Relaxed surfaces of RhScV2O8 (C2/m)

Miller indices refer to the conventional cell with roughly a = 8.4 Å, b = 5.6 Å, c = 6.4 Å, beta = 90.3°. A slab's termination, or an adsorbate's site, needn't be the most stable one. Unless it was free, the lattice is the bulk crystal's, which may come from another functional.

A (001) slab with H2O added as an adsorbate (2 H, 65 O, 8 Rh, 8 Sc and 16 V atoms), relaxed in r2SCAN+U with the first 30 atoms held:
99
Lattice="-3.8161 9.4055 0 -10.1502 0 0 0 0 27.3918" pbc="T T F"
O -9.015 7.079 6.166
O -3.938 7.08 6.167
O -6.862 0.841 6.412
O -1.788 0.84 6.412
Sc -9.153 9.023 6.678
Sc -4.078 9.024 6.679
O -11.061 5.601 7.677
O -5.985 5.601 7.676
V -9.572 6.4 7.675
V -4.496 6.399 7.675
V -7.597 1.553 7.821
V -2.522 1.553 7.821
O -7.568 3.241 7.807
O -2.493 3.241 7.806
O -9.271 0.838 7.851
O -4.196 0.838 7.852
O -9.857 8.08 8.278
O -4.783 8.079 8.278
O -8.506 5.645 8.698
O -3.432 5.644 8.7
Rh -11.996 4.595 9.127
Rh -6.92 4.595 9.126
O -6.758 1.071 9.173
O -1.683 1.071 9.173
O -10.386 3.496 9.45
O -5.311 3.495 9.449
Rh -8.955 9.374 9.495
Rh -3.88 9.374 9.495
O -12.413 8.272 9.596
O -7.338 8.272 9.597
O -7.872 3.666 10.708
O -2.798 3.663 10.705
O -11.437 5.898 10.681
O -6.361 5.897 10.683
V -9.519 2.99 10.77
V -4.445 2.988 10.77
V -11.479 7.673 10.839
V -6.404 7.671 10.839
O -9.484 1.21 10.911
O -4.409 1.209 10.912
O -9.838 8.39 10.989
O -4.762 8.389 10.988
O -10.281 3.556 12.131
O -5.202 3.558 12.132
O -12.234 8.126 12.239
O -7.157 8.125 12.24
Sc -12.029 4.665 12.307
Sc -6.951 4.664 12.318
Sc -13.901 9.377 12.575
Sc -8.825 9.375 12.58
O -8.619 5.91 12.652
O -3.552 5.911 12.654
O -6.751 1.083 12.753
O -1.689 1.072 12.757
O -11.022 5.653 13.897
O -5.945 5.654 13.912
O -7.553 3.426 13.98
O -2.479 3.421 13.97
V -9.377 6.367 14.049
V -7.514 1.647 14.115
V -2.443 1.641 14.121
V -4.304 6.367 14.054
O -9.162 0.979 14.17
O -4.09 0.968 14.192
O -9.415 8.141 14.207
O -4.334 8.144 14.21
O -8.453 5.768 15.298
O -3.37 5.76 15.297
O -6.656 1.131 15.437
O -1.568 1.138 15.437
Rh -11.904 4.661 15.385
Rh -6.833 4.67 15.407
O -10.275 3.57 15.723
O -5.221 3.562 15.716
Rh -10.106 0.041 15.754
Rh -5.042 0.035 15.769
O -12.336 8.398 16.189
O -7.267 8.4 16.199
O -11.011 5.956 16.611
O -5.949 5.958 16.633
O -7.773 3.799 17.049
O -2.699 3.773 17.016
O -9.456 1.405 17.073
O -4.412 1.388 17.093
V -9.433 3.089 17.066
V -4.383 3.077 17.068
V -11.283 7.636 17.218
V -6.186 7.641 17.212
O -9.792 8.426 17.217
O -4.69 8.438 17.198
Sc -11.752 5.012 18.188
Sc -6.637 5.025 18.302
O -10.191 3.817 18.507
O -5.088 3.794 18.482
O -11.844 6.946 18.729
O -6.703 7.039 18.75
H -9.02 4.466 19.463
O -8.196 4.899 19.826
H -8.425 5.795 20.099

A (001) slab with NH3 added as an adsorbate (3 H, 1 N, 64 O, 8 Rh, 8 Sc and 16 V atoms), relaxed in r2SCAN+U with the first 30 atoms held:
100
Lattice="-3.8161 9.4055 0 -10.1502 0 0 0 0 27.3918" pbc="T T F"
O -9.015 7.079 6.166
O -3.938 7.08 6.167
O -6.862 0.841 6.412
O -1.788 0.84 6.412
Sc -9.153 9.023 6.678
Sc -4.078 9.024 6.679
O -11.061 5.601 7.677
O -5.985 5.601 7.676
V -9.572 6.4 7.675
V -4.496 6.399 7.675
V -7.597 1.553 7.821
V -2.522 1.553 7.821
O -7.568 3.241 7.807
O -2.493 3.241 7.806
O -9.271 0.838 7.851
O -4.196 0.838 7.852
O -9.857 8.08 8.278
O -4.783 8.079 8.278
O -8.506 5.645 8.698
O -3.432 5.644 8.7
Rh -11.996 4.595 9.127
Rh -6.92 4.595 9.126
O -6.758 1.071 9.173
O -1.683 1.071 9.173
O -10.386 3.496 9.45
O -5.311 3.495 9.449
Rh -8.955 9.374 9.495
Rh -3.88 9.374 9.495
O -12.413 8.272 9.596
O -7.338 8.272 9.597
O -7.873 3.663 10.704
O -2.798 3.664 10.707
O -11.438 5.897 10.684
O -6.361 5.898 10.681
V -9.52 2.988 10.769
V -4.444 2.989 10.77
V -11.48 7.672 10.839
V -6.404 7.674 10.839
O -9.484 1.209 10.912
O -4.41 1.209 10.913
O -9.838 8.389 10.989
O -4.762 8.391 10.99
O -10.277 3.556 12.132
O -5.206 3.557 12.13
O -12.234 8.128 12.239
O -7.158 8.126 12.24
Sc -12.026 4.662 12.317
Sc -6.953 4.666 12.306
Sc -13.901 9.377 12.58
Sc -8.826 9.376 12.577
O -8.625 5.914 12.654
O -3.542 5.913 12.651
O -6.762 1.073 12.759
O -1.679 1.083 12.756
O -11.018 5.65 13.907
O -5.942 5.653 13.894
O -7.552 3.423 13.971
O -2.48 3.426 13.981
V -4.299 6.369 14.049
V -7.517 1.642 14.121
V -2.441 1.648 14.118
V -9.378 6.367 14.055
O -9.164 0.97 14.19
O -4.088 0.975 14.176
O -9.412 8.143 14.212
O -4.341 8.143 14.207
O -8.44 5.762 15.295
O -3.372 5.77 15.295
O -6.645 1.139 15.439
O -1.58 1.136 15.44
Rh -11.903 4.671 15.405
Rh -6.823 4.663 15.383
O -10.291 3.562 15.717
O -5.197 3.569 15.72
Rh -10.117 0.037 15.766
Rh -5.036 0.04 15.76
O -12.345 8.395 16.192
O -7.267 8.396 16.197
O -11.003 5.964 16.616
O -5.923 5.962 16.602
O -7.767 3.775 17.013
O -9.479 1.389 17.091
O -4.381 1.403 17.078
V -9.448 3.078 17.065
V -4.359 3.088 17.068
O -2.694 3.803 17.05
V -11.269 7.634 17.207
V -6.205 7.637 17.218
O -9.778 8.443 17.21
O -4.718 8.436 17.218
Sc -6.65 5.007 18.177
Sc -11.706 5.011 18.287
O -10.151 3.794 18.485
O -5.12 3.79 18.498
O -6.762 6.942 18.729
O -11.808 7.017 18.736
H -3.752 4.262 19.812
N -2.852 4.613 20.156
H -3.018 5.493 20.631
H -2.504 3.95 20.839

A (001) slab (64 O, 8 Rh, 8 Sc and 16 V atoms), relaxed in r2SCAN+U with the first 30 atoms held:
96
Lattice="-3.8161 9.4055 0 -10.1502 0 0 0 0 27.3918" pbc="T T F"
O -9.015 7.079 6.166
O -3.938 7.08 6.167
O -6.862 0.841 6.412
O -1.788 0.84 6.412
Sc -9.153 9.023 6.678
Sc -4.078 9.024 6.679
O -11.061 5.601 7.677
O -5.985 5.601 7.676
V -9.572 6.4 7.675
V -4.496 6.399 7.675
V -7.597 1.553 7.821
V -2.522 1.553 7.821
O -7.568 3.241 7.807
O -2.493 3.241 7.806
O -9.271 0.838 7.851
O -4.196 0.838 7.852
O -9.857 8.08 8.278
O -4.783 8.079 8.278
O -8.506 5.645 8.698
O -3.432 5.644 8.7
Rh -11.996 4.595 9.127
Rh -6.92 4.595 9.126
O -6.758 1.071 9.173
O -1.683 1.071 9.173
O -10.386 3.496 9.45
O -5.311 3.495 9.449
Rh -8.955 9.374 9.495
Rh -3.88 9.374 9.495
O -12.413 8.272 9.596
O -7.338 8.272 9.597
O -7.872 3.663 10.705
O -2.797 3.663 10.706
O -11.437 5.898 10.683
O -6.361 5.898 10.682
V -9.519 2.989 10.769
V -4.444 2.989 10.769
V -11.48 7.673 10.84
V -6.404 7.673 10.84
O -9.484 1.21 10.912
O -4.41 1.209 10.912
O -9.839 8.39 10.989
O -4.763 8.39 10.989
O -10.278 3.556 12.132
O -5.203 3.556 12.131
O -12.235 8.128 12.239
O -7.158 8.127 12.24
Sc -12.026 4.663 12.312
Sc -6.951 4.664 12.311
Sc -13.903 9.377 12.579
Sc -8.827 9.377 12.579
O -8.62 5.913 12.65
O -3.544 5.913 12.651
O -6.759 1.078 12.759
O -1.685 1.08 12.758
O -11.016 5.65 13.901
O -5.941 5.65 13.9
O -7.552 3.425 13.978
O -2.478 3.426 13.978
V -7.518 1.646 14.121
V -2.444 1.646 14.12
V -9.374 6.367 14.05
V -4.299 6.367 14.05
O -9.165 0.972 14.184
O -4.091 0.972 14.183
O -9.417 8.143 14.208
O -4.341 8.143 14.208
O -8.44 5.768 15.293
O -3.366 5.768 15.294
O -6.652 1.138 15.441
O -1.577 1.138 15.44
Rh -11.898 4.667 15.395
Rh -6.823 4.667 15.395
O -10.278 3.566 15.716
O -5.203 3.565 15.717
Rh -10.117 0.04 15.763
Rh -5.042 0.04 15.763
O -12.346 8.396 16.192
O -7.271 8.395 16.191
O -10.995 5.961 16.613
O -5.92 5.962 16.613
O -7.765 3.797 17.038
O -2.691 3.798 17.038
O -9.469 1.395 17.083
O -4.394 1.395 17.084
V -9.439 3.083 17.069
V -4.365 3.083 17.069
V -11.281 7.641 17.216
V -6.206 7.642 17.215
O -9.791 8.439 17.213
O -4.717 8.44 17.213
Sc -11.701 5.017 18.213
Sc -6.624 5.018 18.213
O -10.175 3.795 18.478
O -5.1 3.795 18.478
O -11.84 6.962 18.724
O -6.763 6.963 18.724
